Relaxed structures: amorphous SiO2/HfO2 with an oxide layer of 75% Sr and 25% Na

Each slab has the added oxide between SiO2 below and HfO2 above. Learned potentials melted, quenched and relaxed it. DFT then relaxed only its middle, for up to 12 steps.

A slab (Hf24Na2O103Si24Sr6), relaxed in r2SCAN:
159
Lattice="10.5 0 0 0 10.5 0 0 0 29" pbc="T T F"
O 3.55 8.438 5.308
O 6.117 7.909 5.37
O 8.722 7.001 5.541
O 0.806 8.001 5.503
O 2.307 5.9 5.75
Si 2.321 7.546 5.93
O 5.354 0.035 5.967
O 6.654 5.325 6.011
Si 4.986 8.916 5.995
Si 7.18 6.887 6.1
O 6.625 2.439 6.372
Si 10.06 7.42 6.407
O 7.717 10.283 6.836
Si 6.469 0.862 6.892
O 0.992 3.598 6.943
Si 6.401 3.985 6.953
Si 1.484 5.181 6.998
O 0.138 6.085 7.168
O 4.889 4.062 7.523
O 2.421 7.739 7.545
O 9.618 8.591 7.459
O 7.299 7.582 7.586
O 4.834 8.659 7.601
Si 8.091 9.01 7.823
O 7.447 4.266 8.152
O 2.571 5.163 8.224
Si 1.266 2.675 8.278
O 0.709 1.144 8.391
Si 3.432 8.661 8.395
O 2.777 10.134 8.388
O 6.251 1.048 8.517
O 2.889 2.609 8.469
Si 3.678 4.028 8.589
O 7.879 9.55 9.314
Si 1.543 0.134 9.363
O 0.764 3.46 9.574
Si 7.832 4.5 9.736
Si 6.777 0.147 9.755
O 3.541 8.144 9.918
O 0.384 9.638 9.95
O 4.037 4.257 10.138
O 8.577 5.926 10.072
O 8.845 3.38 10.28
O 5.518 9.858 10.362
O 2.3 0.697 10.701
O 6.519 4.375 10.701
O 7.422 1.171 10.824
Si 10.354 3.436 10.914
Si 4.643 8.691 11.042
Si 5.112 3.814 11.276
O 0.035 7.468 11.278
Si 9.517 6.171 11.418
Si 10.398 9.082 11.41
O 5.16 2.177 11.537
O 0.139 4.964 11.504
O 5.286 7.393 11.613
O 0.138 2.365 12.019
O 8.901 9.385 11.991
Si 6.548 1.516 12.133
Sr 2.884 6.279 12.072
Si 2.472 0.054 12.188
O 3.709 9.472 12.165
O 1.048 9.691 12.444
O 4.605 4.531 12.612
O 8.711 6.191 12.771
O 6.627 0.108 12.96
O 6.951 2.664 13.193
Sr 6.414 6.25 13.371
Si 7.974 9.605 13.381
O 2.706 1.002 13.46
Sr 0.2 1.183 13.992
O 4.029 7.41 14.08
O 7.146 8.432 14.097
Na 10.284 5.328 14.16
O 2.091 5.303 14.302
Sr 3.538 3.269 14.374
O 8.962 10.266 14.419
Sr 4.984 9.54 14.644
Si 7.116 2.697 14.818
O 8.741 2.525 14.912
O 6.687 4.186 15.317
Hf 3.043 6.574 15.467
O 6.283 1.529 15.597
O 1.442 7.902 15.818
Na 9.211 8.776 15.999
O 4.086 4.874 16.087
O 9.8 4.53 16.231
Si 9.425 3.001 16.309
O 0.274 2.078 16.52
O 5.308 7.155 16.646
Hf 5.829 5.065 16.996
O 8.284 2.571 17.434
Sr 1.265 4.711 17.546
O 5.223 9.978 17.473
O 2.693 6.661 17.643
O 7.734 9.892 17.611
O 2.535 10.062 17.633
Hf 6.367 1.201 17.725
O 5.559 3.061 17.733
O 7.444 6.403 17.733
Hf 1.352 8.263 17.742
O 2.632 2.671 17.798
Hf 6.389 8.246 17.943
O 10.486 9.826 17.963
Hf 1.265 1.111 18.106
O 10.33 7.103 18.274
O 4.974 5.089 18.884
Hf 3.995 3.126 19.148
O 10.055 4.543 19.145
Hf 8.817 6.237 19.205
Hf 3.841 10.008 19.206
Hf 8.932 10.121 19.212
O 4.922 1.233 19.283
O 10.163 1.414 19.332
Hf 8.859 3.037 19.359
Hf 3.681 6.497 19.35
O 5 8.168 19.368
O 7.587 1.176 19.61
O 7.9 8.23 19.645
O 2.595 4.721 19.748
O 2.389 8.275 19.689
O 2.392 1.013 19.791
O 7.596 4.595 19.79
O 3.6 2.944 21.386
O 8.849 2.941 21.385
O 3.6 6.433 21.385
O 8.849 6.438 21.384
O 3.603 9.934 21.38
O 8.855 9.936 21.384
O 1.07 2.937 21.576
O 6.32 2.938 21.579
O 1.071 6.435 21.576
O 6.321 6.436 21.581
O 1.075 9.937 21.583
O 6.326 9.935 21.573
Hf 2.187 1.188 21.865
Hf 7.438 1.188 21.861
Hf 2.19 4.687 21.867
Hf 7.439 4.687 21.867
Hf 2.19 8.185 21.863
Hf 7.441 8.186 21.866
Hf 4.852 2.937 22.972
Hf 10.101 2.937 22.97
Hf 4.852 6.435 22.973
Hf 10.103 6.436 22.97
Hf 4.855 9.934 22.965
Hf 10.102 9.935 22.972
O 3.555 1.189 23.336
O 8.803 1.19 23.337
O 3.556 4.694 23.346
O 8.807 4.694 23.343
O 3.559 8.187 23.335
O 8.809 8.188 23.342
O 0.746 1.188 23.394
O 5.997 1.184 23.386
O 0.75 4.684 23.393
O 6 4.683 23.397
O 0.752 8.184 23.393
O 6.002 8.188 23.393

A slab (Hf24Na2O103Si24Sr6), relaxed in r2SCAN:
159
Lattice="10.5 0 0 0 10.5 0 0 0 29" pbc="T T F"
O 10.174 3.996 5.289
O 0.719 6.55 5.357
O 10.313 9.225 5.45
O 7.575 3.194 5.591
O 9.475 1.37 5.681
O 2.319 4.42 5.668
O 6.128 1.006 5.767
O 4.923 3.544 5.942
Si 0.816 5 5.922
Si 9.132 2.937 5.998
Si 0.765 8.012 6.061
O 2.261 8.677 6.121
O 4.152 6.164 6.21
Si 10.264 0.127 6.334
Si 6.217 2.586 6.268
O 5.412 8.695 6.344
Si 3.755 4.588 6.441
O 3.888 0.28 6.521
O 1.303 0.606 6.55
Si 5.433 10.312 6.662
Si 2.505 10.096 6.923
Si 4.936 7.294 7.087
O 0.504 5.069 7.52
O 6.242 6.45 7.534
O 9.269 3.171 7.602
O 0.287 7.834 7.605
O 9.679 10.195 7.797
O 6.409 2.52 7.894
O 3.454 4.271 8.004
O 8.171 8.088 7.955
O 6.099 10.469 8.144
Si 9.75 4.507 8.387
O 4.032 7.667 8.391
Si 9.619 8.668 8.355
O 8.523 5.543 8.513
Si 7.463 6.754 8.526
O 2.544 9.824 8.515
Si 6.594 1.3 8.955
Na 0.901 0.716 9.098
O 3.411 1.725 9.265
Si 3.292 3.383 9.349
Si 3.424 8.743 9.448
O 8.113 1.078 9.454
O 1.788 3.494 9.824
O 9.956 8.758 9.897
O 10.007 4.322 9.972
O 6.904 7.041 9.999
O 4.366 9.877 10.176
O 5.893 1.752 10.318
O 10.351 1.853 10.516
O 4.354 3.852 10.487
Si 3.488 0.7 10.577
O 2.504 8.113 10.613
Si 0.528 3.332 10.825
Si 8.852 1.341 10.887
O 2.039 0.116 11.035
Si 5.101 2.705 11.371
Si 9.556 8.94 11.477
O 8.176 2.511 11.739
Si 6.933 7.244 11.669
O 8.949 10.429 11.662
O 4.003 1.572 11.855
O 8.531 7.798 11.881
Si 2.019 9.136 11.859
O 5.851 8.251 12.22
O 0.472 8.832 12.232
O 0.702 3.673 12.323
O 6.914 5.851 12.427
Sr 9.258 5.185 12.544
O 5.881 3.263 12.626
O 2.938 9.216 13.128
Si 7.317 2.608 13.175
O 7.035 1.141 13.728
Sr 5.258 10.016 13.747
Sr 4.854 6.302 14.031
O 8.183 3.498 14.157
O 10.249 6.437 14.161
O 2.462 5.74 14.597
Si 0.995 6.168 15.123
Sr 2.112 3.016 15.314
Na 8.291 5.415 15.467
O 5.104 8.249 15.461
Sr 2.23 9.725 15.457
O 4.114 1.011 15.596
Sr 8.433 1.385 15.655
O 0.425 1.115 15.832
O 6.035 5.166 15.843
O 0.522 4.827 16.017
O 1.047 7.481 16.185
O 6.405 10.104 17.337
Hf 4.974 1.125 17.367
O 6.44 2.605 17.381
O 3.846 3.086 17.359
Hf 5.223 8.3 17.371
Hf 5.368 4.494 17.467
O 3.798 9.72 17.51
O 9.188 9.847 17.487
O 9.182 2.805 17.566
O 9.392 6.316 17.607
O 4.32 6.381 17.615
O 1.251 2.821 17.686
O 1.205 9.819 17.671
Hf 0.007 8.166 17.802
Hf 0.177 1.074 17.869
Hf 10.483 4.43 17.876
O 6.885 7.893 18.603
O 6.873 4.744 18.827
O 1.615 4.902 18.95
Hf 7.81 9.888 18.984
Hf 7.787 2.733 19.067
Hf 2.739 2.892 19.081
Hf 3.013 6.363 19.146
Hf 8.081 6.352 19.146
O 1.571 7.842 19.062
Hf 2.639 9.789 19.14
O 4.048 1.174 19.31
O 1.584 1.083 19.388
O 6.794 1.057 19.416
O 9.291 1.08 19.498
O 4.104 4.553 19.573
O 9.31 4.578 19.594
O 9.297 8.123 19.555
O 4.101 8.166 19.577
O 2.932 2.861 21.2
O 8.183 2.863 21.205
O 2.924 6.347 21.203
O 8.174 6.347 21.205
O 2.931 9.851 21.202
O 8.183 9.851 21.203
O 0.207 2.853 21.395
O 5.458 2.856 21.398
O 0.2 6.349 21.399
O 5.45 6.355 21.404
O 0.207 9.847 21.392
O 5.453 9.852 21.399
Hf 4.342 1.105 21.687
Hf 9.593 1.1 21.685
Hf 4.337 4.604 21.69
Hf 9.583 4.599 21.691
Hf 4.337 8.102 21.69
Hf 9.588 8.098 21.688
Hf 1.674 2.852 22.783
Hf 6.925 2.855 22.787
Hf 1.669 6.347 22.787
Hf 6.92 6.353 22.791
Hf 1.673 9.848 22.783
Hf 6.923 9.852 22.785
O 0.526 1.098 23.21
O 2.965 1.104 23.151
O 5.776 1.103 23.213
O 8.216 1.104 23.152
O 0.519 4.599 23.217
O 2.961 4.601 23.161
O 5.769 4.603 23.219
O 8.21 4.603 23.166
O 0.522 8.101 23.215
O 2.961 8.1 23.158
O 5.772 8.107 23.22
O 8.213 8.1 23.156

A slab (Hf24Na2O103Si24Sr6), relaxed in r2SCAN:
159
Lattice="10.5 0 0 0 10.5 0 0 0 29" pbc="T T F"
O 3.506 0.895 5.343
O 6.03 0.002 5.47
O 0.724 1.404 5.493
O 8.492 1.073 5.571
O 3.828 8.836 5.782
Si 4.524 10.298 6.006
Si 2.151 1.126 6.226
O 1.508 7.546 6.343
Si 7.138 0.727 6.416
Si 9.848 1.529 6.35
O 7.426 4.479 6.399
O 4.62 3.964 6.455
O 1.972 4.996 6.552
O 9.909 5.659 6.633
O 9.697 3.078 6.757
Si 2.565 8.672 6.826
O 1.912 10.171 6.948
O 6.497 2.115 6.986
Si 0.924 6.165 7.017
O 2.488 2.455 7.122
Si 6.124 3.7 7.058
Si 3.104 3.962 7.122
Si 8.919 4.444 7.105
O 4.598 0.019 7.644
O 7.571 10.186 7.599
O 9.974 0.565 7.663
O 3.237 8.404 8.301
Si 8.942 10.105 8.482
O 6.092 4.233 8.601
O 3.309 4.565 8.588
O 0.801 6.593 8.586
O 8.658 4.427 8.724
O 9.435 8.549 8.716
Si 4.135 9.627 8.929
O 8.042 6.578 9.237
Si 9.721 7.067 9.259
Si 7.363 5.061 9.417
O 2.997 0.007 9.73
O 5.315 9.223 9.914
O 8.725 0.27 9.967
Si 3.109 4.5 10.179
Na 9.058 2.569 10.412
O 1.534 4.474 10.615
O 3.783 3.094 10.681
O 10.159 6.911 10.776
O 7.52 4.449 10.912
O 3.85 5.738 10.912
Si 2.587 10.192 11.264
O 7.174 9.108 11.426
O 1.137 9.521 11.477
Si 8.099 10.399 11.458
Si 5.474 9.031 11.581
O 3.729 9.285 11.848
O 7.263 1.238 11.952
O 2.553 1.11 12.075
Si 3.436 2.463 12.126
O 10.396 2.903 12.094
Si 0.975 4.019 12.092
O 5.307 7.535 12.107
Si 4.567 6.15 12.326
Si 9.887 6.612 12.325
Si 7.387 4.986 12.494
O 8.301 6.379 12.526
O 9.308 10.21 12.545
O 5.795 5.183 12.588
O 0.368 5.392 12.849
O 4.822 2.16 12.912
O 2.385 3.502 12.859
Si 0.264 9.445 12.853
O 5.546 10.083 13.008
Si 6.082 1.133 13.165
O 10.363 7.886 13.188
Na 8.798 2.319 13.567
O 3.62 6.244 13.622
O 7.925 4.207 13.732
O 1 10.026 14.11
Sr 3.912 8.654 14.486
O 6.735 1.321 14.602
Sr 1.427 1.712 14.976
O 5.391 4.596 15.365
O 9.689 2.048 15.52
Sr 8.42 10.297 15.496
Hf 3.68 5.324 15.554
Sr 0.511 5.946 15.619
Sr 7.302 5.946 15.55
O 2.262 3.924 15.662
O 5.695 7.806 15.878
O 2.65 7.174 16.077
O 9.243 7.48 16.154
Sr 5.907 2.628 16.675
O 7.838 1.235 17.282
O 3.716 1.769 17.316
O 7.956 4.133 17.34
Hf 9.395 2.565 17.365
O 4.035 9.599 17.388
O 0.854 1.729 17.461
O 3.845 4.608 17.531
O 0.595 9.531 17.544
O 0.422 4.266 17.571
O 7.621 9.118 17.732
Hf 5.663 8.263 17.809
Hf 2.371 8.375 17.772
Hf 2.35 3.1 17.88
Hf 9.524 8.165 17.988
O 0.891 7.027 18.219
O 6.211 6.369 18.334
O 3.861 7.336 18.686
Hf 4.097 0.517 19.029
O 5.859 1.392 19.039
O 9.057 6.521 19.035
Hf 7.561 0.275 19.079
Hf 0.665 0.43 19.145
Hf 7.613 5.058 19.104
O 9.397 1.444 19.166
Hf 0.363 5.377 19.214
Hf 4.334 5.493 19.192
O 2.375 1.667 19.476
O 2.326 4.483 19.562
O 5.795 9.427 19.581
O 2.334 9.521 19.552
O 9.423 9.459 19.64
O 9.348 4.082 19.69
O 5.841 4.201 19.672
O 0.599 0.158 21.285
O 4.094 0.156 21.289
O 7.598 0.157 21.291
O 0.6 5.406 21.281
O 4.085 5.407 21.281
O 7.59 5.406 21.277
O 0.6 2.88 21.483
O 4.097 2.88 21.482
O 7.601 2.881 21.479
O 0.593 8.132 21.476
O 4.093 8.131 21.482
O 7.594 8.13 21.473
Hf 2.348 3.997 21.769
Hf 5.847 3.996 21.763
Hf 9.351 3.995 21.766
Hf 2.343 9.248 21.77
Hf 5.845 9.248 21.773
Hf 9.345 9.248 21.769
Hf 0.599 1.409 22.873
Hf 4.099 1.411 22.872
Hf 7.6 1.413 22.872
Hf 0.593 6.662 22.866
Hf 4.091 6.658 22.866
Hf 7.592 6.661 22.862
O 2.346 0.117 23.244
O 5.848 0.118 23.246
O 9.352 0.117 23.242
O 2.344 5.368 23.243
O 5.84 5.367 23.232
O 9.344 5.37 23.233
O 2.35 2.56 23.3
O 5.851 2.56 23.292
O 9.349 2.561 23.299
O 2.34 7.811 23.296
O 5.845 7.808 23.294
O 9.341 7.81 23.293

A slab (Hf24Na2O103Si24Sr6), relaxed in r2SCAN:
159
Lattice="10.5 0 0 0 10.5 0 0 0 29" pbc="T T F"
O 4.682 3.587 5.428
O 3.889 1.062 5.512
O 7.399 4.626 5.54
O 5.248 6.187 5.506
O 4.439 8.883 5.602
O 0.279 1.008 5.945
O 2.062 2.992 5.865
Si 5.783 4.693 5.923
O 9.86 3.636 6.116
Si 3.622 2.554 6.151
O 8.658 9.953 6.201
O 9.553 6.292 6.274
Si 5.192 7.603 6.3
Si 4.602 10.347 6.309
Si 0.587 2.57 6.437
Si 8.778 4.847 6.441
O 6.201 0.14 6.477
O 6.732 8.081 6.577
O 0.325 8.695 6.712
Si 10.162 10.208 6.742
Si 7.301 9.563 6.98
Si 10.303 7.266 7.366
O 5.727 4.439 7.516
O 4.367 7.405 7.671
O 3.867 2.398 7.771
O 4.069 10.345 7.855
O 8.222 4.952 7.987
O 1.017 6.368 7.982
O 0.714 2.523 8.052
O 10.142 0.188 8.296
O 9.318 7.638 8.61
O 7.586 9.566 8.582
Si 6.739 4.906 8.674
Si 4.22 1.172 8.797
Si 10.347 1.604 9.063
Si 4.479 6.776 9.144
O 8.883 2.245 9.269
O 3.236 5.682 9.253
O 6.018 6.201 9.274
Si 1.643 5.965 9.415
Si 8.649 8.758 9.547
O 5.608 1.232 9.628
O 3.053 1.213 9.942
O 0.754 4.677 9.86
O 7.069 4 9.984
O 4.351 7.811 10.321
Na 5.843 9.351 10.261
O 0.547 1.328 10.462
Si 8.204 2.989 10.527
O 9.698 9.562 10.518
O 1.361 7.053 10.595
O 7.859 8.196 10.912
Si 2.011 1.578 11.129
Si 5.787 1.482 11.297
Si 0.498 4.117 11.35
O 7.387 1.958 11.468
O 9.447 3.559 11.454
O 1.749 3.128 11.63
O 4.743 2.678 11.663
Si 9.082 8.888 11.903
O 5.594 0.126 12.068
Si 0.967 6.919 12.18
O 0.628 5.308 12.449
O 2.256 0.742 12.479
O 10.082 7.724 12.452
Sr 4.514 7.09 12.557
O 8.682 9.799 13.121
Si 4.651 3.273 13.208
O 2.16 7.291 13.159
O 4.39 4.843 13.275
Sr 8.686 1.673 13.914
O 5.958 2.679 13.94
Si 2.183 1.389 14.041
O 3.28 2.654 13.977
O 0.693 1.88 14.357
Sr 5.304 0.285 14.506
O 5.384 8.302 14.572
Sr 2.05 4.882 14.712
O 2.887 0.315 15.027
Sr 2.087 8.473 15.347
Sr 8.391 8.569 15.296
O 7.419 0.482 15.583
Na 5.958 4.058 15.632
O 6.779 6.321 15.644
O 0.35 6.633 15.599
O 3.916 6.38 15.665
Si 5.371 7.144 15.676
O 5.36 2.175 17.234
O 9.012 2.107 17.349
O 1.987 4.883 17.337
O 5.387 7.549 17.288
O 1.884 2.124 17.405
O 8.883 4.911 17.439
O 8.819 7.423 17.377
O 9.121 10.045 17.387
O 5.301 10.184 17.378
Hf 7.197 0.932 17.524
Hf 0.138 6.261 17.515
O 2.022 7.407 17.496
O 1.873 10.092 17.459
O 5.42 4.967 17.601
Hf 3.62 0.979 17.739
Hf 0.188 0.965 17.842
Hf 3.628 6.178 17.848
Hf 7.234 6.154 17.804
Hf 8.942 3.536 18.931
Hf 1.883 3.572 18.936
O 7.169 2.428 19.036
Hf 5.437 3.48 18.962
Hf 1.92 8.779 19.003
Hf 8.918 8.789 18.959
Hf 5.422 8.89 18.955
O 0.149 7.688 19.08
O 3.677 2.398 19.172
O 3.756 7.677 19.247
O 7.104 7.665 19.18
O 0.169 2.387 19.271
O 0.21 4.916 19.34
O 7.187 10.207 19.286
O 3.592 4.909 19.436
O 7.215 4.914 19.443
O 3.662 10.231 19.394
O 0.18 10.202 19.453
O 1.921 3.796 21.085
O 5.42 3.796 21.084
O 8.915 3.798 21.087
O 1.931 9.046 21.081
O 5.432 9.046 21.085
O 8.926 9.048 21.082
O 1.924 1.075 21.275
O 5.425 1.074 21.282
O 8.924 1.078 21.278
O 1.925 6.325 21.279
O 5.427 6.325 21.281
O 8.926 6.326 21.28
Hf 0.174 5.212 21.567
Hf 3.675 5.212 21.566
Hf 7.174 5.211 21.569
Hf 0.174 10.463 21.56
Hf 3.674 10.461 21.565
Hf 7.175 10.461 21.568
Hf 1.921 2.547 22.668
Hf 5.421 2.549 22.67
Hf 8.921 2.548 22.672
Hf 1.928 7.8 22.667
Hf 5.429 7.799 22.671
Hf 8.928 7.799 22.668
O 0.167 3.843 23.041
O 3.67 3.846 23.042
O 7.165 3.843 23.045
O 0.177 9.095 23.034
O 3.679 9.097 23.042
O 7.18 9.095 23.044
O 0.173 1.4 23.092
O 3.669 1.404 23.09
O 7.173 1.401 23.096
O 0.178 6.653 23.095
O 3.676 6.655 23.09
O 7.179 6.651 23.096

A slab (Hf24Na2O103Si24Sr6), relaxed in r2SCAN:
159
Lattice="10.5 0 0 0 10.5 0 0 0 29" pbc="T T F"
O 6.951 3.549 5.243
O 6.337 0.711 5.313
O 4.456 2.57 5.614
O 8.089 6.135 5.569
O 9.718 8.455 5.625
Si 6.037 2.273 5.754
O 7.079 8.586 5.795
O 1.895 8.942 5.777
O 0.237 0.528 5.92
O 2.039 2.406 6.25
Si 7.242 4.876 6.215
Si 8.378 7.651 6.161
Si 0.393 9.435 6.219
Si 6.135 9.835 6.234
O 3.613 6.975 6.304
O 4.548 9.423 6.284
O 5.799 5.492 6.609
Si 3.227 8.515 6.632
O 9.952 2.892 6.741
Si 0.662 1.818 6.826
Si 3.451 2.865 6.869
O 3.433 4.455 7.151
Si 4.321 5.8 7.175
O 6.229 2.314 7.352
O 8.01 4.345 7.56
O 8.595 7.397 7.748
O 6.647 10.227 7.732
O 0.296 9.447 7.832
Si 8.977 3.139 8.024
O 2.76 8.645 8.206
O 3.767 2.085 8.286
Si 6.831 1.205 8.353
O 0.946 1.65 8.437
O 8.358 1.677 8.455
O 4.397 6.359 8.671
Si 1.286 8.733 8.893
O 0.512 7.299 9.07
Si 9.37 7.478 9.139
O 9.885 3.593 9.312
O 2.108 3.671 9.534
Si 0.77 2.768 9.614
O 8.935 8.965 9.612
Si 3.547 2.892 9.703
O 6.463 1.16 9.926
O 4.638 4.075 10.023
Si 4.378 5.737 10.217
O 0.919 9.604 10.253
O 8.995 6.478 10.387
O 3.379 1.707 10.793
Si 9.834 9.633 10.775
O 2.966 5.89 10.994
O 0.768 2.116 11.086
O 5.545 6.375 11.098
O 9.016 0.449 11.237
Si 7.346 1.021 11.352
Sr 7.263 4.764 11.466
Si 2.184 1.765 11.935
Si 9.66 6.859 11.904
O 7.608 2.478 11.963
O 9.729 8.51 11.976
O 0.671 6.35 12.067
O 6.646 10.402 12.238
Si 2.28 6.39 12.396
Sr 5.186 8.54 12.635
O 2.576 3.122 12.706
Na 9.781 2.473 12.803
O 2.846 7.828 12.772
O 1.899 0.532 12.851
O 8.708 6.111 12.93
Na 8.478 9.751 13.373
O 2.408 5.438 13.734
Si 2.047 3.826 14.09
O 0.446 3.752 14.251
Sr 1.917 9.325 14.372
O 10.127 8.446 14.8
O 4.394 9.521 14.855
Sr 10.083 5.828 15.027
O 7.432 8.775 15.016
O 2.876 3.232 15.314
Sr 4.976 1.872 15.57
Si 8.871 8.609 15.805
O 5.643 4.109 15.88
O 5.681 6.852 16.055
Hf 5.686 8.91 16.165
O 6.432 0.19 16.609
O 8.737 7.173 16.582
Si 5.443 5.419 16.709
O 9.092 9.769 16.901
Sr 2.586 3.476 17.685
O 4.108 5.579 17.71
O 4.015 1.422 17.871
O 4.126 8.787 17.872
O 6.548 5.258 18.044
O 1.367 5.643 17.972
Hf 7.796 0.27 18.107
O 1.337 1.397 18.078
O 9.104 1.917 18.066
O 9.144 5.112 18.14
O 6.852 8.62 18.146
O 1.52 8.762 18.124
O 6.606 2.066 18.24
Hf 7.949 6.85 18.381
Hf 2.7 7.079 18.459
Hf 2.743 10.492 18.501
Hf 8.006 3.512 18.654
Hf 0.064 1.736 19.574
Hf 5.178 1.772 19.593
O 4.194 3.547 19.65
Hf 0.171 5.206 19.6
O 9.472 7.223 19.576
Hf 5.408 8.774 19.643
O 9.425 10.392 19.588
Hf 5.207 5.232 19.731
Hf 0.149 8.852 19.694
O 4.142 7.037 19.877
O 6.662 0.03 19.962
O 9.403 3.479 20.048
O 1.358 3.561 19.983
O 4.129 10.441 19.963
O 1.482 7.014 20.124
O 6.689 6.968 20.103
O 6.694 3.71 20.183
O 1.464 10.497 20.16
O 0.29 1.786 21.758
O 5.539 1.787 21.765
O 0.29 5.287 21.759
O 5.539 5.286 21.765
O 0.291 8.786 21.76
O 5.54 8.786 21.765
O 2.817 1.781 21.96
O 8.065 1.782 21.96
O 2.817 5.282 21.959
O 8.066 5.282 21.96
O 2.819 8.782 21.957
O 8.068 8.781 21.961
Hf 1.706 0.031 22.244
Hf 6.955 0.03 22.249
Hf 1.705 3.532 22.243
Hf 6.954 3.532 22.249
Hf 1.705 7.031 22.243
Hf 6.954 7.032 22.249
Hf 4.29 1.78 23.35
Hf 9.543 1.781 23.344
Hf 4.289 5.281 23.349
Hf 9.541 5.281 23.345
Hf 4.29 8.78 23.348
Hf 9.543 8.78 23.347
O 0.337 0.035 23.717
O 5.586 0.033 23.721
O 0.337 3.533 23.715
O 5.586 3.533 23.723
O 0.338 7.034 23.717
O 5.585 7.034 23.723
O 3.145 0.031 23.771
O 8.397 0.031 23.772
O 3.145 3.532 23.771
O 8.397 3.532 23.771
O 3.144 7.031 23.77
O 8.397 7.031 23.773

A slab (Hf24Na2O103Si24Sr6), relaxed in r2SCAN:
159
Lattice="10.5 0 0 0 10.5 0 0 0 29" pbc="T T F"
O 7.549 8.555 5.265
O 9.002 6.321 5.446
O 10.416 8.448 5.402
O 5.518 10.246 5.609
O 6.22 2.295 5.797
Si 8.935 7.883 5.806
O 3.552 1.296 5.907
O 8.865 1.651 5.99
O 2.268 9.375 6.018
O 0.997 1.225 6.135
O 2.024 6.709 6.059
O 0.493 4.634 6.205
Si 5.123 1.172 6.287
O 8.237 4.099 6.256
Si 1.264 8.144 6.306
Si 6.49 9.203 6.344
Si 2.34 0.419 6.541
Si 7.66 2.62 6.509
Si 9.44 5.14 6.475
Si 1.809 5.321 6.925
Si 10.136 1.412 6.96
O 3.163 4.462 7.228
O 5.609 8.139 7.199
O 8.773 8.165 7.415
O 7.305 10.165 7.392
O 9.89 0.076 7.838
O 5.156 1.197 7.925
O 0.75 8.021 7.855
O 10.246 2.674 7.988
O 9.471 5.821 7.952
O 7.465 2.416 8.113
Si 8.641 9.618 8.117
O 2.434 0.303 8.151
O 1.423 5.681 8.478
O 5.323 3.706 8.625
Si 4.047 4.688 8.62
O 4.529 6.225 8.631
Si 0.167 6.698 8.651
Si 5.025 7.752 8.675
Si 6.013 2.256 8.822
O 3.753 8.69 9.092
Si 2.738 9.899 9.45
Si 10.326 2.866 9.593
O 8.93 9.37 9.71
O 1.406 2.723 9.896
O 5.959 7.74 10.016
O 3.441 4.339 10.057
O 10.318 7.259 10.103
O 1.33 9.456 10.145
O 9.931 4.346 10.221
O 5.775 1.837 10.35
O 9.427 1.811 10.422
Si 10.287 8.87 10.531
O 3.524 0.286 10.579
Si 2.337 3.573 10.902
Si 4.992 0.684 11.176
O 5.999 9.968 11.201
Sr 7.577 5.766 11.618
Si 5.663 8.404 11.57
O 1.583 4.748 11.716
Si 10.472 4.587 11.788
Si 8.896 2.264 11.934
O 2.831 2.476 11.938
O 7.696 3.338 11.902
O 10.248 9.068 12.093
O 4.199 8.264 12.229
O 9.809 5.805 12.507
O 6.856 7.882 12.477
O 10.201 3.151 12.554
O 4.782 1.136 12.75
O 8.53 1.045 12.88
Sr 2.057 9.391 12.886
Si 3.49 2.045 13.333
Sr 8.458 9.27 13.754
Sr 6.761 2.326 13.922
O 4.112 3.393 13.954
O 7.558 5.684 14.052
O 2.59 1.112 14.27
Na 3.82 6.792 14.354
Sr 9.855 5.518 14.843
O 10.275 7.924 15.042
O 2.585 8.686 15.31
Na 4.424 10.169 15.259
Si 6.901 6.13 15.425
O 5.444 5.376 15.563
O 7.641 0.813 15.691
O 5.163 1.854 15.81
O 6.863 7.752 15.791
Hf 4.279 3.77 15.906
O 2.605 5.121 15.89
Hf 1.058 8.204 16.386
O 7.922 5.425 16.536
Sr 1.561 1.286 16.686
Hf 6.656 1.281 17.211
O 0.262 3.348 17.335
O 0.326 9.819 17.324
O 3.002 3.056 17.387
O 0.607 6.445 17.433
O 5.412 9.988 17.427
O 5.521 3.363 17.641
Hf 1.753 4.705 17.631
Hf 6.834 8.454 17.735
O 5.937 6.558 17.941
O 7.968 2.759 18.095
Hf 6.983 4.692 18.167
O 7.874 10.271 18.278
O 8.63 7.875 18.441
O 3.325 8.264 18.718
O 3.102 1.083 18.936
Hf 9.694 3.137 19.032
O 3.245 5.032 18.954
Hf 9.706 9.898 18.988
Hf 4.213 2.861 19.13
Hf 9.925 6.552 19.148
Hf 4.283 10.016 19.142
Hf 4.41 6.65 19.207
O 8.584 4.979 19.293
O 10.46 1.273 19.433
O 5.586 1.349 19.539
O 0.573 4.756 19.563
O 5.779 8.419 19.627
O 5.662 4.767 19.734
O 0.366 8.293 19.67
O 9.728 3.064 21.249
O 9.728 6.556 21.248
O 9.731 10.056 21.248
O 4.475 3.061 21.259
O 4.477 6.558 21.258
O 4.481 10.057 21.257
O 1.758 10.053 21.447
O 7.005 10.055 21.449
O 1.755 3.052 21.45
O 7.002 3.056 21.454
O 1.755 6.552 21.453
O 7.004 6.555 21.454
Hf 0.645 1.302 21.733
Hf 5.892 1.305 21.742
Hf 0.642 4.803 21.735
Hf 5.89 4.806 21.744
Hf 0.645 8.301 21.733
Hf 5.893 8.306 21.742
Hf 3.226 3.051 22.843
Hf 8.48 3.056 22.836
Hf 3.227 6.551 22.843
Hf 8.481 6.554 22.837
Hf 3.228 10.052 22.84
Hf 8.482 10.054 22.834
O 4.523 1.305 23.214
O 9.775 1.307 23.202
O 4.521 4.806 23.217
O 9.774 4.808 23.21
O 4.523 8.304 23.213
O 9.775 8.304 23.205
O 2.081 1.3 23.264
O 7.336 1.304 23.264
O 2.08 4.8 23.265
O 7.333 4.805 23.267
O 2.081 8.303 23.264
O 7.335 8.307 23.265
